Relaxed point defects in LaBi5O9 (Cm)

Each is one defect in a periodic cell, named by the atoms that it adds and removes. Nearby atoms may have rearranged, and its site needn't be the most stable one. Unless it was free, the lattice is the bulk crystal's, which may come from another functional.

One O vacancy (Bi20La4O35, charge +1, atomic moments summing to 0.6 μB), loosely relaxed in HSE06:
59
Lattice="0.9937 -7.9224 -6.7731 -0.9937 -7.9224 6.7731 -8.2428 -1.9806 -6.8242" pbc="T T T"
O -6.675 -9.923 -11.284
Bi -4.646 -9.888 -10.702
O -5.37 -7.959 -9.914
O -4.112 -9.866 -8.629
O -7.178 -11.852 -7.955
O -7.238 -7.953 -7.896
O -7.247 -3.89 -7.896
Bi -5.119 -7.958 -7.657
Bi -5.08 -11.884 -7.633
O -1.717 -7.944 -7.179
La 0.76 -7.928 -6.765
O -5.901 -13.851 -6.437
O -5.868 -5.824 -6.401
Bi -2.264 -9.956 -6.187
O -5.866 -9.944 -6.236
Bi -2.286 -5.968 -6.019
O -0.216 -9.956 -5.843
O -7.828 -13.94 -4.297
O -7.886 -9.851 -4.306
O -7.78 -5.974 -4.241
Bi -5.793 -9.91 -4.089
Bi -5.723 -13.897 -3.992
O -2.467 -9.926 -4.012
Bi -5.698 -5.985 -3.924
O -2.179 -5.728 -3.834
O -2.099 -13.904 -3.673
Bi 0.377 -5.888 -3.382
Bi 0.462 -9.914 -3.32
O -6.287 -11.88 -3.152
O -6.268 -3.954 -3.152
O -6.288 -7.97 -3.027
Bi -2.791 -15.846 -2.749
Bi -2.836 -11.714 -2.569
Bi -2.815 -8.065 -2.606
Bi -2.729 -3.968 -2.62
O -0.758 -8.087 -2.372
O -0.793 -11.63 -2.269
O -0.65 -3.996 -2.308
O -5.218 -13.885 -1.774
O -5.165 -5.954 -1.719
O -3.517 -9.861 -1.594
O -8.242 -8.001 -0.967
Bi -6.146 -12.175 -0.88
Bi -6.148 -7.624 -0.782
O -2.702 -7.742 -0.337
O -2.718 -4.057 -0.349
O -2.879 -12.008 -0.235
La -0.075 -11.883 0.045
La -0.04 -7.924 0.004
La -0.025 -3.982 0.089
Bi -3.271 -9.811 0.566
Bi -3.245 -5.963 0.841
O -1.216 -9.886 0.899
O -1.209 -13.881 0.989
O -1.153 -5.935 1.098
O -3.162 -9.945 3.275
Bi -0.655 -6.006 3.413
Bi -0.708 -9.887 3.484
O -1.695 -7.957 4.362
